Relaxed structures from a DFT study of As on Si's site next to interstitial F in SiC (P63mc)

They can include metastable forms and reference structures, such as a clean host or a free molecule. Learned potentials proposed many of the starting structures, and made any amorphous part.

A periodic cell (1 As, 80 C, 1 F and 79 Si atoms), relaxed in r2SCAN:
161
Lattice="-6.1558 10.6621 0 7.6947 -2.6655 -10.0771 -12.3115 -5.3311 0" pbc="T T T"
Si -3.078 -5.331 -10.072
Si 0 -5.326 -10.071
Si -1.539 -2.665 -10.075
Si -6.161 -0.003 -10.072
Si -3.074 -0.001 -10.072
Si 0.002 0 -10.076
Si -7.698 2.667 -10.071
Si -4.616 2.664 -10.069
Si -1.532 2.665 -10.071
Si 1.541 2.664 -10.074
Si -3.076 5.331 -10.074
Si 0.001 5.332 -10.072
C -6.157 -5.244 -8.251
C 4.545 -2.71 -8.252
C -3.075 -5.329 -8.189
C -7.705 -2.654 -8.191
C -1.544 -2.663 -8.187
C 1.521 -2.665 -8.191
C -4.608 -2.648 -8.189
C -9.23 -0.011 -8.189
C -6.156 0 -8.186
C -3.076 0.005 -8.187
C -0.002 0.001 -8.188
C 3.072 0 -8.195
C -10.704 2.621 -8.248
C -7.679 2.667 -8.186
C -4.614 2.661 -8.186
C -1.538 2.665 -8.186
C 1.539 2.664 -8.186
C -6.156 5.332 -8.186
C -3.086 5.316 -8.189
C -0.001 5.328 -8.189
Si -4.637 -6.237 -7.583
Si -3.079 -3.557 -7.56
Si -0.007 -3.552 -7.559
Si -6.157 -3.526 -7.606
Si -7.7 -0.888 -7.562
Si -4.613 -0.88 -7.561
Si -1.539 -0.887 -7.559
Si 1.539 -0.886 -7.562
Si 4.632 -0.907 -7.585
Si -9.217 1.766 -7.577
Si -6.152 1.777 -7.557
Si -3.074 1.779 -7.557
Si 0 1.777 -7.559
Si 3.074 1.77 -7.562
Si -7.698 4.446 -7.559
Si -4.619 4.438 -7.559
Si -1.534 4.444 -7.558
Si 1.532 4.444 -7.559
Si -3.099 7.096 -7.579
Si -0.002 7.128 -7.558
F -12.314 3.573 -6.905
C -9.242 -3.548 -5.66
C -6.157 -3.513 -5.68
C -3.071 -3.543 -5.66
C -10.772 -0.896 -5.66
C -7.696 -0.887 -5.665
C -4.62 -0.884 -5.665
C -1.543 -0.884 -5.664
C 1.526 -0.887 -5.662
C -9.226 1.773 -5.67
C -6.156 1.777 -5.664
C -3.082 1.774 -5.664
C -0.003 1.777 -5.663
C -7.684 4.445 -5.659
C -4.617 4.44 -5.665
C -1.544 4.43 -5.66
C -6.157 7.109 -5.664
C -3.089 7.102 -5.673
C -7.796 -6.205 -5.628
C -12.314 1.703 -5.617
C -10.675 4.461 -5.627
As -6.158 -5.327 -5.024
Si -1.532 -2.657 -5.04
Si -7.719 -2.649 -5.034
Si -4.596 -2.647 -5.035
Si -9.238 -0.001 -5.042
Si -6.159 0.003 -5.04
Si -3.079 0.003 -5.039
Si -0.009 0.003 -5.038
Si 3.024 0.027 -5.004
Si -10.763 2.631 -5.023
Si -7.693 2.666 -5.04
Si -4.618 2.665 -5.042
Si -1.544 2.66 -5.039
Si 1.533 2.669 -5.04
Si -6.147 5.333 -5.039
Si -3.078 5.327 -5.044
Si -0.003 5.295 -5.013
Si -9.181 5.361 -5.003
Si -4.618 7.996 -5.042
Si -1.551 7.961 -5.024
C -10.774 -2.666 -3.152
C -4.618 -2.667 -3.152
C -9.235 -0.001 -3.151
C -6.16 -0.002 -3.154
C -3.082 -0.002 -3.153
C -0.003 0 -3.15
C -7.695 2.666 -3.151
C -4.621 2.665 -3.158
C -1.541 2.662 -3.15
C -6.152 5.332 -3.151
C -3.078 5.331 -3.155
C -7.692 7.996 -3.155
C -4.615 7.996 -3.154
C -9.247 -5.325 -3.127
C -7.697 -2.666 -3.149
C -12.313 -0.015 -3.13
C -13.856 2.661 -3.138
C -10.769 2.663 -3.138
C -12.312 5.335 -3.098
C -9.218 5.34 -3.126
Si -10.782 -4.436 -2.509
Si -7.72 -4.429 -2.495
Si -12.311 -1.784 -2.513
Si -9.239 -1.775 -2.516
Si -6.156 -1.774 -2.516
Si -3.072 -1.779 -2.522
Si -13.851 0.877 -2.512
Si -10.773 0.879 -2.511
Si -7.697 0.889 -2.519
Si -4.622 0.891 -2.526
Si -1.542 0.887 -2.516
Si -12.312 3.526 -2.5
Si -15.396 3.553 -2.51
Si -9.227 3.554 -2.51
Si -6.155 3.555 -2.52
Si -3.083 3.553 -2.527
Si -10.747 6.233 -2.496
Si -7.68 6.226 -2.505
Si -4.614 6.219 -2.52
Si -6.155 8.883 -2.523
C -10.768 -4.436 -0.629
C -12.303 -1.775 -0.631
C -9.232 -1.776 -0.624
C -6.155 -1.777 -0.624
C -13.851 0.886 -0.619
C -10.77 0.89 -0.621
C -7.698 0.889 -0.626
C -4.627 0.892 -0.641
C -1.541 0.887 -0.625
C -15.391 3.554 -0.618
C -12.312 3.553 -0.617
C -9.232 3.555 -0.619
C -6.158 3.555 -0.627
C -3.087 3.558 -0.641
C -13.848 6.221 -0.615
C -10.771 6.217 -0.616
C -7.689 6.22 -0.618
C -4.617 6.219 -0.627
C -9.234 8.873 -0.639
C -6.155 8.876 -0.639
Si -12.308 -0.001 -0.002
Si -6.158 0.004 -0.002
Si -3.095 -0.011 -0.022
Si -4.62 2.665 -0.004
Si -1.541 2.683 -0.024
Si -3.084 5.329 -0.004
Si -4.621 7.994 0
Si -6.144 10.651 -0.017

The perfect supercell (160 C and 160 Si atoms), relaxed in r2SCAN:
320
Lattice="-6.1558 -10.6621 10.0771 6.1558 10.6621 10.0771 -12.3115 5.3311 10.0771" pbc="T T T"
Si -0.001 0 0
C -0.001 0 1.889
Si -1.54 -0.888 2.52
Si -0.001 1.777 2.52
C -3.079 -3.554 4.415
C -1.54 -0.888 4.415
C -3.079 1.777 4.415
C -0.001 1.777 4.415
Si -3.078 -5.331 5.038
Si -1.54 -2.665 5.038
Si -3.078 0 5.038
Si -0.001 0 5.038
Si -4.617 2.666 5.038
Si -1.54 2.666 5.038
Si 1.538 2.666 5.038
Si 3.077 5.331 5.038
C -3.079 -5.331 6.927
C -4.618 -2.665 6.927
C -1.54 -2.665 6.927
C -6.156 0 6.927
C -3.079 0 6.927
C -0.001 0 6.927
C -7.695 2.666 6.927
C -4.618 2.666 6.927
C -1.54 2.666 6.927
C 1.538 2.666 6.927
C -0.001 5.331 6.927
C 3.077 5.331 6.927
Si -4.617 -4.442 7.558
Si -6.156 -1.777 7.558
Si -3.079 -1.777 7.558
Si -7.695 0.889 7.558
Si -4.617 0.889 7.558
Si -1.54 0.889 7.558
Si -6.156 3.554 7.558
Si -3.078 3.554 7.558
Si -0.001 3.554 7.558
Si -1.54 6.22 7.558
Si 1.538 6.22 7.558
C -6.156 -7.108 9.453
C -7.695 -4.442 9.453
C -4.617 -4.442 9.453
C -6.156 -1.777 9.453
C -3.078 -1.777 9.453
C -7.695 0.889 9.453
C -4.617 0.889 9.453
C -1.54 0.889 9.453
C -9.234 3.554 9.453
C -6.156 3.554 9.453
C -3.078 3.554 9.453
C -0.001 3.554 9.453
C -4.617 6.22 9.453
C -1.54 6.22 9.453
C 1.538 6.22 9.453
C 3.077 8.885 9.453
Si -4.617 -7.996 10.077
Si -6.156 -5.331 10.077
Si -3.079 -5.331 10.077
Si -7.695 -2.665 10.077
Si -4.617 -2.665 10.077
Si -1.54 -2.665 10.077
Si -9.234 0 10.077
Si -6.156 0 10.077
Si -3.079 0 10.077
Si -0.001 0 10.077
Si -10.773 2.666 10.077
Si -7.695 2.666 10.077
Si -4.617 2.666 10.077
Si -1.54 2.666 10.077
Si 1.538 2.666 10.077
Si -9.234 5.331 10.077
Si -6.156 5.331 10.077
Si -3.078 5.331 10.077
Si -0.001 5.331 10.077
Si 3.077 5.331 10.077
Si -1.54 7.997 10.077
Si 1.538 7.997 10.077
Si 4.616 7.997 10.077
C -7.695 -7.997 11.966
C -4.617 -7.997 11.966
C -9.234 -5.331 11.966
C -6.156 -5.331 11.966
C -3.078 -5.331 11.966
C -10.773 -2.665 11.966
C -7.695 -2.665 11.966
C -4.617 -2.665 11.966
C -1.539 -2.665 11.966
C -9.234 0 11.966
C -6.156 0 11.966
C -3.078 0 11.966
C -0.001 0 11.966
C -10.773 2.666 11.966
C -7.695 2.666 11.966
C -4.617 2.666 11.966
C -1.539 2.666 11.966
C 1.538 2.666 11.966
C -9.234 5.331 11.966
C -6.156 5.331 11.966
C -3.078 5.331 11.966
C 0 5.331 11.966
C 3.077 5.331 11.966
C -7.695 7.997 11.966
C -4.617 7.997 11.966
C -1.539 7.997 11.966
C 1.538 7.997 11.966
C 4.616 7.997 11.966
C 3.077 10.662 11.966
Si -9.234 -8.885 12.597
Si -7.695 -6.219 12.597
Si -4.617 -6.219 12.597
Si -9.234 -3.554 12.597
Si -6.156 -3.554 12.597
Si -3.078 -3.554 12.597
Si -10.773 -0.888 12.597
Si -7.695 -0.888 12.597
Si -4.617 -0.888 12.597
Si -1.54 -0.888 12.597
Si -12.312 1.777 12.597
Si -9.234 1.777 12.597
Si -6.156 1.777 12.597
Si -3.078 1.777 12.597
Si -0.001 1.777 12.597
Si -10.773 4.443 12.597
Si -7.695 4.443 12.597
Si -4.617 4.443 12.597
Si -1.54 4.443 12.597
Si 1.538 4.443 12.597
Si -9.234 7.108 12.597
Si -6.156 7.108 12.597
Si -3.078 7.108 12.597
Si -0.001 7.108 12.597
Si 3.077 7.108 12.597
Si -4.617 9.774 12.597
Si -1.54 9.774 12.597
Si 1.538 9.774 12.597
C -10.773 -6.219 14.492
C -7.695 -6.219 14.492
C -4.617 -6.219 14.492
C -12.312 -3.554 14.492
C -9.234 -3.554 14.492
C -6.156 -3.554 14.492
C -3.079 -3.554 14.492
C -13.851 -0.888 14.492
C -10.773 -0.888 14.492
C -7.695 -0.888 14.492
C -4.617 -0.888 14.492
C -1.54 -0.888 14.492
C -12.312 1.777 14.492
C -9.234 1.777 14.492
C -6.156 1.777 14.492
C -3.079 1.777 14.492
C -0.001 1.777 14.492
C -10.773 4.443 14.492
C -7.695 4.443 14.492
C -4.617 4.443 14.492
C -1.54 4.443 14.492
C 1.538 4.443 14.492
C -9.234 7.108 14.492
C -6.156 7.108 14.492
C -3.078 7.108 14.492
C -0.001 7.108 14.492
C -7.695 9.774 14.492
C -4.617 9.774 14.492
C -1.54 9.774 14.492
C 1.538 9.774 14.492
C -0.001 12.439 14.492
Si -12.312 -5.331 15.116
Si -9.234 -5.331 15.116
Si -6.156 -5.331 15.116
Si -13.851 -2.665 15.116
Si -10.773 -2.665 15.116
Si -7.695 -2.665 15.116
Si -4.617 -2.666 15.116
Si -1.54 -2.666 15.116
Si -12.312 0 15.115
Si -9.234 0 15.115
Si -6.156 0 15.116
Si -3.078 0 15.116
Si -0.001 0 15.116
Si -10.773 2.666 15.116
Si -7.695 2.666 15.116
Si -4.617 2.666 15.116
Si -1.54 2.666 15.116
Si 1.538 2.666 15.116
Si -9.234 5.331 15.116
Si -6.156 5.331 15.116
Si -3.078 5.331 15.116
Si -0.001 5.331 15.116
Si -7.695 7.997 15.116
Si -4.617 7.997 15.116
Si -1.539 7.997 15.116
Si 1.538 7.997 15.116
Si -6.156 10.662 15.116
Si -3.078 10.662 15.116
Si -0.001 10.662 15.116
C -12.312 -5.331 17.004
C -9.234 -5.331 17.004
C -13.851 -2.665 17.004
C -10.773 -2.665 17.004
C -7.695 -2.665 17.004
C -4.618 -2.665 17.004
C -1.54 -2.665 17.004
C -12.312 0 17.004
C -9.234 0 17.004
C -6.156 0 17.004
C -3.079 0 17.004
C -0.001 0 17.004
C -10.773 2.666 17.004
C -7.695 2.666 17.004
C -4.618 2.666 17.004
C -1.54 2.666 17.004
C 1.538 2.666 17.004
C -9.234 5.331 17.004
C -6.156 5.331 17.004
C -3.079 5.331 17.004
C -0.001 5.331 17.004
C -7.695 7.997 17.004
C -4.617 7.997 17.004
C -1.54 7.997 17.004
C -6.156 10.662 17.004
C -3.079 10.662 17.004
C -4.618 13.328 17.004
Si -13.851 -4.442 17.635
Si -10.773 -4.442 17.635
Si -15.39 -1.777 17.635
Si -12.312 -1.777 17.635
Si -9.234 -1.777 17.635
Si -6.156 -1.777 17.635
Si -3.079 -1.777 17.635
Si -13.851 0.889 17.635
Si -10.773 0.889 17.635
Si -7.695 0.889 17.635
Si -4.617 0.889 17.635
Si -1.54 0.889 17.635
Si -12.312 3.554 17.635
Si -9.234 3.554 17.635
Si -6.156 3.554 17.635
Si -3.078 3.554 17.635
Si -0.001 3.554 17.635
Si -10.773 6.22 17.635
Si -7.695 6.22 17.635
Si -4.617 6.22 17.635
Si -1.54 6.22 17.635
Si -9.234 8.885 17.635
Si -6.156 8.885 17.635
Si -3.078 8.885 17.635
Si -7.695 11.551 17.635
Si -4.617 11.551 17.635
Si -3.078 14.216 17.635
C -16.929 -4.442 19.53
C -13.851 -4.442 19.53
C -15.39 -1.777 19.53
C -12.312 -1.777 19.53
C -9.234 -1.777 19.53
C -6.156 -1.777 19.53
C -13.851 0.889 19.53
C -10.773 0.889 19.53
C -7.695 0.889 19.53
C -4.617 0.889 19.53
C -1.54 0.889 19.53
C -12.312 3.554 19.53
C -9.234 3.554 19.53
C -6.156 3.554 19.53
C -3.078 3.554 19.53
C -10.773 6.22 19.53
C -7.695 6.22 19.53
C -4.617 6.22 19.53
C -9.234 8.885 19.53
C -6.156 8.885 19.53
C -3.078 8.885 19.53
C -7.695 11.551 19.53
C -4.617 11.551 19.53
C -6.156 14.216 19.53
Si -13.851 -2.665 20.154
Si -10.773 -2.665 20.154
Si -12.312 0 20.154
Si -9.234 0 20.154
Si -6.156 0 20.154
Si -3.079 0 20.154
Si -10.773 2.666 20.154
Si -7.695 2.666 20.154
Si -4.617 2.666 20.154
Si -1.54 2.666 20.154
Si -9.234 5.331 20.154
Si -6.156 5.331 20.154
Si -3.079 5.331 20.154
Si -7.695 7.997 20.154
Si -4.617 7.997 20.154
Si -6.156 10.662 20.154
C -12.312 0 22.043
C -9.234 0 22.043
C -6.156 0 22.043
C -10.773 2.666 22.043
C -7.695 2.666 22.043
C -4.617 2.666 22.043
C -9.234 5.331 22.043
C -6.156 5.331 22.043
C -7.695 7.997 22.043
C -6.156 10.662 22.043
Si -13.851 -0.888 22.674
Si -12.312 1.777 22.674
Si -9.234 1.777 22.674
Si -6.156 1.777 22.674
Si -10.773 4.443 22.674
Si -7.695 4.443 22.674
Si -4.617 4.443 22.674
Si -9.234 7.108 22.674
Si -6.156 7.108 22.674
Si -7.695 9.774 22.674
C -12.312 1.777 24.569
C -9.234 1.777 24.569
C -10.773 4.443 24.569
C -7.695 4.443 24.569
C -9.234 7.108 24.569
Si -10.773 2.666 25.193
Si -7.695 2.666 25.193
Si -9.234 5.331 25.193
C -9.234 5.331 27.081
Si -12.312 3.554 27.712
Si -10.773 6.22 27.712

A periodic cell (1 As, 160 C, 1 F and 159 Si atoms, charge +2), relaxed in r2SCAN:
321
Lattice="-6.1558 -10.6621 10.0771 6.1558 10.6621 10.0771 -12.3115 5.3311 10.0771" pbc="T T T"
Si -1.536 -0.887 2.52
Si 0.001 1.778 2.522
C -3.076 -3.555 4.413
C -1.534 -0.89 4.414
C -3.07 1.773 4.405
C 0.001 1.775 4.415
Si -3.079 -5.33 5.038
Si -1.544 -2.664 5.042
Si -3.073 -0.003 5.03
Si -0.002 0.002 5.045
Si -4.604 2.663 5.011
Si -1.537 2.664 5.036
Si 1.536 2.665 5.04
Si 3.073 5.329 5.037
C -3.077 -5.331 6.926
C -4.613 -2.67 6.923
C -1.54 -2.664 6.929
C -6.13 -0.022 6.871
C -3.075 -0.002 6.92
C -0.002 0.001 6.933
C -7.696 2.665 6.95
C -4.596 2.659 6.894
C -1.536 2.665 6.926
C 1.538 2.665 6.928
C -0.001 5.33 6.928
C 3.076 5.329 6.925
Si -7.691 0.806 7.405
Si -6.147 -1.788 7.543
Si -4.61 0.886 7.533
Si -6.09 3.592 7.472
Si -4.615 -4.445 7.556
Si -3.078 -1.778 7.556
Si -1.539 0.89 7.558
Si -3.068 3.554 7.554
Si 0.001 3.554 7.558
Si -1.538 6.216 7.562
Si 1.537 6.217 7.558
C -7.663 0.817 9.258
C -9.275 3.585 9.343
C -6.152 -1.774 9.449
C -4.618 0.892 9.436
Si -7.693 2.683 9.393
C -6.119 3.579 9.363
C -6.154 -7.106 9.452
C -7.694 -4.439 9.453
C -4.617 -4.441 9.452
C -3.081 -1.774 9.451
C -1.543 0.89 9.453
C -3.087 3.549 9.455
C -0.004 3.554 9.453
C -4.622 6.216 9.451
C -1.543 6.214 9.455
C 1.538 6.217 9.452
C 3.08 8.883 9.453
Si -6.153 -10.658 10.077
Si -4.616 -7.992 10.075
Si -6.151 -5.332 10.078
Si -3.078 -5.33 10.076
Si -7.67 -2.678 10.085
Si -4.61 -2.669 10.077
Si -1.542 -2.664 10.079
As -9.229 0.01 10.06
Si -6.129 -0.003 10.058
Si -3.074 -0.001 10.075
Si -0.004 0.003 10.081
Si -10.768 2.689 10.073
Si -4.621 2.658 10.071
Si -1.541 2.666 10.078
Si 1.534 2.667 10.078
Si -9.226 5.343 10.059
Si -6.164 5.339 10.064
Si -3.082 5.329 10.078
Si -0.002 5.329 10.077
Si 3.072 5.329 10.076
Si -1.539 7.99 10.082
Si 1.54 7.992 10.078
Si 4.614 7.997 10.078
F -7.788 2.287 11.029
C -7.69 -7.997 11.966
C -4.618 -7.996 11.964
C -9.23 -5.327 11.967
C -6.157 -5.329 11.966
C -3.082 -5.329 11.964
C -10.768 -2.659 11.965
C -7.694 -2.655 11.969
C -4.622 -2.66 11.965
C -1.546 -2.664 11.965
C -9.219 0.029 12.016
C -6.172 0.032 11.967
C -3.085 0.005 11.965
C -0.006 0.004 11.967
C -10.745 2.667 11.974
C -4.638 2.667 11.973
C -1.543 2.668 11.966
C 1.535 2.669 11.964
C -12.305 5.329 11.967
C -9.23 5.323 11.959
C -6.159 5.325 11.961
C -3.083 5.328 11.968
C -0.001 5.331 11.965
C 3.079 5.332 11.964
C -7.697 7.995 11.962
C -4.619 7.993 11.963
C -1.539 7.991 11.967
C 1.543 7.993 11.963
C 3.085 10.66 11.962
C -7.692 2.683 12.475
Si -9.228 -8.888 12.591
Si -7.693 -6.221 12.598
Si -4.618 -6.218 12.597
Si -9.231 -3.555 12.602
Si -6.153 -3.556 12.602
Si -3.08 -3.553 12.598
Si -10.792 -0.899 12.614
Si -7.672 -0.894 12.629
Si -4.616 -0.888 12.599
Si -1.542 -0.887 12.597
Si -12.316 1.783 12.603
Si -3.074 1.78 12.601
Si -0.002 1.78 12.597
Si -4.616 4.445 12.61
Si -1.539 4.444 12.598
Si 1.537 4.444 12.596
Si -10.772 4.45 12.612
Si -9.238 7.116 12.595
Si -6.155 7.115 12.594
Si -3.079 7.106 12.596
Si 0.002 7.107 12.595
Si 3.079 7.107 12.597
Si -1.539 9.769 12.587
Si 1.547 9.769 12.586
Si -7.693 4.534 12.682
Si -9.308 1.773 12.788
Si -6.079 1.751 12.753
C -10.77 -6.217 14.484
C -7.695 -6.221 14.492
C -4.619 -6.221 14.491
C -9.233 -3.552 14.494
C -6.158 -3.554 14.494
C -3.082 -3.556 14.491
C -12.312 -3.545 14.482
C -13.849 -0.884 14.49
C -10.771 -0.889 14.5
C -7.696 -0.882 14.515
C -4.62 -0.89 14.495
C -1.543 -0.888 14.491
C -12.312 1.78 14.497
C -3.077 1.779 14.497
C 0 1.78 14.492
C -10.77 4.437 14.507
C -4.62 4.438 14.506
C -1.539 4.444 14.493
C 1.539 4.446 14.49
C -9.236 7.102 14.491
C -6.159 7.101 14.491
C -3.08 7.106 14.491
C 0.001 7.108 14.489
C -7.702 9.768 14.488
C -4.631 9.765 14.475
C -1.54 9.769 14.479
C 1.552 9.766 14.474
C 0.001 12.439 14.486
C -9.268 1.758 14.62
C -6.127 1.761 14.601
C -7.695 4.451 14.555
Si -12.308 -5.32 15.089
Si -9.231 -5.333 15.114
Si -6.157 -5.334 15.117
Si -13.852 -2.66 15.109
Si -10.773 -2.67 15.119
Si -7.694 -2.672 15.128
Si -4.618 -2.67 15.119
Si -1.545 -2.666 15.111
Si -12.316 0.002 15.123
Si -3.078 0 15.12
Si -0.004 0.003 15.11
Si -1.535 2.668 15.119
Si 1.538 2.671 15.111
Si -9.245 5.338 15.147
Si -6.146 5.336 15.145
Si -3.075 5.331 15.12
Si 0.001 5.332 15.114
Si -7.699 7.993 15.115
Si -4.621 7.991 15.105
Si -1.537 7.992 15.104
Si 1.542 7.993 15.109
Si -3.093 10.649 15.069
Si 0.016 10.649 15.072
Si -6.166 10.658 15.1
Si -9.242 -0.023 15.173
Si -6.146 -0.02 15.167
Si -10.801 2.672 15.173
Si -7.693 2.66 15.188
Si -4.593 2.67 15.164
C -12.308 -5.31 16.971
C -9.234 -5.332 17.004
C -13.851 -2.661 16.998
C -10.772 -2.663 17.006
C -7.696 -2.669 17.013
C -4.619 -2.668 17.007
C -1.545 -2.666 17.002
C -12.312 0.002 17.008
C -9.235 -0.011 17.041
C -6.155 -0.011 17.038
C -3.079 0 17.008
C -0.002 0.001 17.001
C -10.785 2.671 17.042
C -4.607 2.67 17.037
C -1.537 2.667 17.007
C 1.538 2.671 17.001
C -9.239 5.333 17.025
C -6.153 5.331 17.024
C -3.076 5.331 17.01
C 0.001 5.333 17.004
C -7.697 7.994 17.004
C -4.624 7.99 16.999
C -1.538 7.995 16.998
C -3.105 10.641 16.954
C -6.164 10.659 16.994
C -4.642 13.324 16.964
C -7.695 2.665 17.05
Si -3.145 14.258 17.539
Si -13.851 -4.435 17.615
Si -10.767 -4.436 17.631
Si -15.39 -1.774 17.633
Si -12.312 -1.776 17.635
Si -3.082 -1.778 17.636
Si -13.853 0.89 17.637
Si -1.54 0.89 17.636
Si 0.001 3.557 17.635
Si -10.778 6.223 17.646
Si -7.697 6.22 17.645
Si -4.614 6.215 17.641
Si -1.536 6.216 17.633
Si -9.237 8.884 17.635
Si -6.162 8.882 17.628
Si -3.084 8.868 17.594
Si -7.703 11.551 17.629
Si -4.631 11.551 17.58
Si -9.233 -1.786 17.654
Si -6.156 -1.787 17.653
Si -10.778 0.887 17.655
Si -7.694 0.88 17.664
Si -4.613 0.886 17.653
Si -12.322 3.559 17.654
Si -9.241 3.558 17.662
Si -6.15 3.555 17.661
Si -3.069 3.556 17.651
C -16.925 -4.441 19.526
C -13.851 -4.441 19.515
C -15.389 -1.776 19.528
C -12.312 -1.778 19.529
C -9.234 -1.784 19.541
C -6.156 -1.784 19.541
C -13.853 0.891 19.53
C -10.775 0.888 19.541
C -7.694 0.886 19.548
C -4.613 0.887 19.541
C -1.535 0.888 19.531
C -12.318 3.558 19.542
C -9.236 3.556 19.547
C -6.153 3.555 19.546
C -3.072 3.557 19.541
C -10.777 6.221 19.537
C -7.695 6.221 19.536
C -4.613 6.22 19.535
C -9.236 8.885 19.529
C -6.156 8.886 19.527
C -3.08 8.857 19.516
C -7.695 11.552 19.526
C -4.643 11.57 19.502
C -6.151 14.213 19.529
Si -13.851 -2.66 20.149
Si -10.775 -2.667 20.154
Si -12.316 0 20.154
Si -9.236 -0.003 20.16
Si -6.153 -0.004 20.161
Si -3.074 -0.001 20.155
Si -10.778 2.667 20.16
Si -7.696 2.666 20.162
Si -4.612 2.665 20.161
Si -1.534 2.666 20.157
Si -9.238 5.334 20.159
Si -6.158 5.331 20.16
Si -3.074 5.33 20.16
Si -7.703 7.996 20.154
Si -4.64 7.981 20.161
Si -6.185 10.652 20.158
C -12.318 -0.002 22.038
C -9.237 -0.002 22.045
C -6.152 -0.002 22.045
C -10.777 2.666 22.046
C -7.695 2.667 22.045
C -4.613 2.666 22.046
C -9.235 5.335 22.045
C -6.154 5.335 22.045
C -7.694 8.002 22.039
C -6.15 10.667 22.043
C -7.689 13.328 22.042
Si -13.856 -0.888 22.67
Si -10.781 -0.891 22.662
Si -12.32 1.776 22.665
Si -9.236 1.778 22.665
Si -6.155 1.777 22.666
Si -10.778 4.446 22.667
Si -7.697 4.444 22.667
Si -4.614 4.444 22.67
Si -9.237 7.115 22.667
Si -6.161 7.111 22.671
Si -7.701 9.775 22.675
C -12.323 1.772 24.556
C -9.236 1.777 24.564
C -10.777 4.446 24.558
C -7.696 4.446 24.564
C -9.234 7.12 24.557
Si -10.789 2.665 25.157
Si -7.694 2.669 25.167
Si -9.239 5.347 25.162
C -9.24 5.356 27.043
Si -12.326 3.557 27.703
Si -10.78 6.231 27.703
